Relaxed structures: Al2Se3

In Al2Se3, every Se atom was replaced by S or Te. Each began in the structure of Al2Se3, and the atoms and the lattice relaxed within its symmetry.

Al2Se3 (Imm2), relaxed in SOGGA (VASP):
{"group": "Imm2", "cell": {"a": 3.804, "b": 11.474, "c": 5.536}, "sites": [["Al", "4d", 0, 0.1593, 0.9986], ["Se", "2a", 0, 0, 0.7399], ["Se", "4d", 0, 0.3414, 0.7743]]}

Al2S3 (Imm2), relaxed in SOGGA (VASP):
{"group": "Imm2", "cell": {"a": 3.625, "b": 10.975, "c": 5.269}, "sites": [["Al", "4d", 0, 0.3413, 0.0003], ["S", "2b", 0, 0.5, 0.7512], ["S", "4d", 0, 0.1648, 0.7669]]}

Al2Te3 (Imm2), relaxed in SOGGA (VASP):
{"group": "Imm2", "cell": {"a": 4.13, "b": 12.428, "c": 5.97}, "sites": [["Al", "4d", 0, 0.3396, 0.0022], ["Te", "2b", 0, 0.5, 0.2703], ["Te", "4d", 0, 0.1538, 0.2198]]}

Al2S3 (Imm2), held on the lattice of Al2Se3, relaxed in SOGGA (VASP):
{"group": "Imm2", "cell": {"a": 3.804, "b": 11.474, "c": 5.537}, "sites": [["Al", "4d", 0, 0.1611, 0.9966], ["S", "2a", 0, 0, 0.2103], ["S", "4d", 0, 0.3204, 0.2554]]}

Al2S3 (Imm2), held on the lattice of Al2Se3, relaxed in LDA (SIESTA):
{"group": "Imm2", "cell": {"a": 3.795, "b": 11.425, "c": 5.488}, "sites": [["Al", "4d", 0, 0.1605, 0.9973], ["S", "2a", 0, 0, 0.2188], ["S", "4d", 0, 0.3236, 0.2505]]}
